Relaxed crystal structures

FeSiP6 (C2/m), relaxed in r2SCAN:
{"group": "C2/m", "cell": {"a": 11.131, "b": 7.905, "c": 7.876, "beta": 134.86}, "sites": [["Fe", "4e", 0.25, 0.25, 0], ["Si", "4f", 0.25, 0.25, 0.5], ["P", "4i", 0.1383, 0, 0.2711], ["P", "4i", 0.1573, 0, 0.012], ["P", "8j", 0.0152, 0.3599, 0.8693], ["P", "8j", 0.1384, 0.1474, 0.6524]]}

WSi2P4 (R3m), relaxed in r2SCAN:
{"group": "R3m", "cell": {"a": 3.452, "c": 38.906}, "sites": [["W", "3a", 0, 0, 0], ["P", "3a", 0, 0, 0.1203], ["P", "3a", 0, 0, 0.8797], ["P", "3a", 0, 0, 0.3698], ["P", "3a", 0, 0, 0.2968], ["Si", "3a", 0, 0, 0.4276], ["Si", "3a", 0, 0, 0.239]]}

HfSi2P4 (R-3m), relaxed in r2SCAN:
{"group": "R-3m", "cell": {"a": 3.599, "c": 38.699}, "sites": [["Hf", "3a", 0, 0, 0], ["P", "6c", 0, 0, 0.1218], ["P", "6c", 0, 0, 0.3728], ["Si", "6c", 0, 0, 0.4304]]}

HfSi2P4 (R3m), relaxed in r2SCAN:
{"group": "R3m", "cell": {"a": 3.628, "c": 38.625}, "sites": [["Hf", "3a", 0, 0, 0], ["P", "3a", 0, 0, 0.1215], ["P", "3a", 0, 0, 0.8785], ["P", "3a", 0, 0, 0.3724], ["P", "3a", 0, 0, 0.2943], ["Si", "3a", 0, 0, 0.4303], ["Si", "3a", 0, 0, 0.2365]]}

WSi2P2 (P63/mmc), relaxed in r2SCAN:
{"group": "P6_3/mmc", "cell": {"a": 3.566, "c": 16.29}, "sites": [["W", "2c", "1/3", "2/3", 0.25], ["P", "4f", "1/3", "2/3", 0.6656], ["Si", "4f", "1/3", "2/3", 0.5279]]}

ReSi3P3 (R3m), relaxed in r2SCAN:
{"group": "R3m", "cell": {"a": 3.422, "c": 39.247}, "sites": [["Re", "3a", 0, 0, 0], ["P", "3a", 0, 0, 0.1176], ["P", "3a", 0, 0, 0.875], ["P", "3a", 0, 0, 0.3673], ["Si", "3a", 0, 0, 0.2945], ["Si", "3a", 0, 0, 0.4249], ["Si", "3a", 0, 0, 0.2347]]}

ReSi3P3 (Pm), relaxed in r2SCAN:
{"group": "Pm", "cell": {"a": 5.935, "b": 3.421, "c": 13.274, "beta": 98.41}, "sites": [["Re", "1a", 0, 0, 0], ["P", "1a", 0.3623, 0, 0.1105], ["Si", "1a", 0.4222, 0, 0.2857], ["Si", "1a", 0.3045, 0, 0.8939], ["Si", "1a", 0.2457, 0, 0.7177], ["P", "1a", 0.1239, 0, 0.3702], ["P", "1a", 0.8817, 0, 0.6459], ["Re", "1b", 0.5027, 0.5, 0.0083], ["Si", "1b", 0.8767, 0.5, 0.1143], ["Si", "1b", 0.9329, 0.5, 0.2905], ["P", "1b", 0.7928, 0.5, 0.8977], ["Si", "1b", 0.7379, 0.5, 0.7227], ["P", "1b", 0.6163, 0.5, 0.3625], ["P", "1b", 0.3845, 0.5, 0.638]]}

MoSi2P4 (R3m), relaxed in r2SCAN:
{"group": "R3m", "cell": {"a": 3.45, "c": 38.9}, "sites": [["Mo", "3a", 0, 0, 0], ["P", "3a", 0, 0, 0.1204], ["P", "3a", 0, 0, 0.8796], ["P", "3a", 0, 0, 0.3699], ["P", "3a", 0, 0, 0.2968], ["Si", "3a", 0, 0, 0.4277], ["Si", "3a", 0, 0, 0.239]]}

WP2 (Cmc21), relaxed in r2SCAN:
{"group": "Cmc2_1", "cell": {"a": 3.182, "b": 11.168, "c": 4.989}, "sites": [["W", "4a", 0, 0.0935, 0], ["P", "4a", 0, 0.2995, 0.8016], ["P", "4a", 0, 0.4308, 0.1186]]}

WSi2P4 (P63/mmc), relaxed in r2SCAN:
{"group": "P6_3/mmc", "cell": {"a": 3.451, "c": 25.953}, "sites": [["W", "2c", "1/3", "2/3", 0.25], ["P", "4f", "1/3", "2/3", 0.4303], ["P", "4f", "1/3", "2/3", 0.6953], ["Si", "4f", "1/3", "2/3", 0.6086]]}

WSi2P4 (P21/m), relaxed in r2SCAN:
{"group": "P2_1/m", "cell": {"a": 6.093, "b": 3.431, "c": 12.999, "beta": 98.42}, "sites": [["W", "2e", 0.1955, 0.25, 0.0053], ["P", "2e", 0.5949, 0.25, 0.092], ["Si", "2e", 0.6725, 0.25, 0.271], ["P", "2e", 0.3855, 0.25, 0.366], ["P", "2e", 0.8717, 0.25, 0.8758], ["Si", "2e", 0.8168, 0.25, 0.7037], ["P", "2e", 0.1428, 0.25, 0.6435]]}
